Relaxed point defects in ZrOS (P4/nmm)

Each is one defect in a periodic cell, named by the atoms that it adds and removes. Nearby atoms may have rearranged, and its site needn't be the most stable one. Unless it was free, the lattice is the bulk crystal's, which may come from another functional.

One interstitial He atom (HeO16S16Zr16), relaxed in r2SCAN with the lattice free:
49
Lattice="7.2125 0 6.3613 7.2124 0.0001 -6.3615 -0.0001 7.2794 -6.3614" pbc="T T T"
S 6.312 6.321 -10.387
S 8.15 4.499 -8.739
Zr 6.37 2.725 -7.621
Zr 6.341 6.329 -7.633
Zr 9.958 6.329 -7.633
Zr 2.746 6.401 -7.633
O 6.353 0.913 -6.361
O 4.556 2.725 -6.372
O 2.751 4.538 -6.38
O 6.353 4.537 -6.361
O 9.946 4.537 -6.361
O 0.937 6.37 -6.352
O 4.543 6.365 -6.375
O 8.15 6.36 -6.352
O 11.756 6.365 -6.375
O 8.15 2.725 -6.346
Zr 8.15 0.878 -5.121
Zr 4.548 4.556 -5.121
Zr 8.15 4.571 -5.121
Zr 11.751 4.556 -5.121
S 2.74 2.725 -4.033
S 6.354 2.725 -3.986
S 9.945 2.725 -3.986
S 2.774 6.321 -4.026
S 6.312 6.408 -4.026
S 9.987 6.408 -4.026
He 8.15 2.725 -2.46
S 8.15 0.578 -2.386
S 4.538 0.91 -2.371
S 11.761 0.91 -2.371
S 4.538 4.54 -2.371
S 11.761 4.54 -2.371
S 8.15 4.871 -2.386
Zr 2.716 2.725 -1.259
Zr 6.341 6.401 -1.271
Zr 6.28 2.725 -1.206
Zr 10.019 2.725 -1.206
O 8.15 2.725 -0.103
O 2.733 0.913 0.001
O 6.336 0.912 -0.019
O 9.964 0.912 -0.019
O 4.531 2.725 -0.011
O 6.336 4.538 -0.019
Zr 4.538 0.894 1.24
Zr 8.15 0.908 1.207
Zr 11.761 0.894 1.24
Zr 8.15 4.542 1.207
S 6.346 2.725 2.328
S 8.15 0.95 3.984

One O vacancy (O19S20Zr20), relaxed in r2SCAN:
59
Lattice="3.6005 7.2011 -6.3768 3.6005 7.2011 6.3768 7.2011 -3.6005 6.3768" pbc="T T T"
Zr 4.487 8.101 -5.094
S 4.516 4.515 -2.37
S 4.495 8.106 -2.357
Zr 2.7 2.714 -1.282
Zr 6.297 6.303 -1.25
Zr 6.305 9.899 -1.25
O 4.455 2.656 -0.002
O 2.7 4.51 0.003
O 6.28 4.484 -0.003
O 9.893 4.501 -0.003
O 4.495 6.307 0.001
O 8.095 6.295 -0.001
O 6.301 8.101 0
O 8.107 9.895 0.001
O 6.322 11.718 -0.003
Zr 4.49 4.488 1.247
Zr 8.098 4.497 1.246
Zr 8.112 11.715 1.247
Zr 4.514 0.901 1.282
Zr 4.503 8.105 1.25
Zr 8.099 8.098 1.25
S 2.7 -0.861 2.332
S 2.701 2.661 2.332
S 6.304 2.707 2.365
S 9.898 2.694 2.365
S 6.296 6.296 2.357
S 9.887 6.316 2.37
S 6.306 9.907 2.357
S 9.894 9.894 2.373
S 4.506 0.895 4.02
S 8.095 0.903 4.012
S 4.485 4.486 4.006
S 8.107 4.498 4.012
S 4.54 8.101 4.045
S 8.062 8.101 4.045
S 11.709 8.094 4.004
S 11.694 11.709 4.004
Zr 6.314 -0.911 5.13
Zr 6.305 2.697 5.131
Zr 9.898 2.704 5.131
Zr 6.302 6.288 5.094
Zr 9.888 6.312 5.13
Zr 9.889 9.893 5.128
Zr 13.515 9.91 5.128
O 8.146 -0.946 6.379
O 6.318 0.879 6.38
O 8.101 2.7 6.385
O 6.301 4.492 6.379
O 9.885 4.521 6.38
O 4.546 6.346 6.375
O 8.056 6.347 6.379
O 11.708 6.307 6.375
O 9.91 8.101 6.374
O 11.702 9.901 6.368
Zr 8.11 0.887 7.626
Zr 8.093 4.514 7.626
Zr 11.705 8.105 7.623
S 9.909 2.708 8.749
S 9.916 6.286 8.747
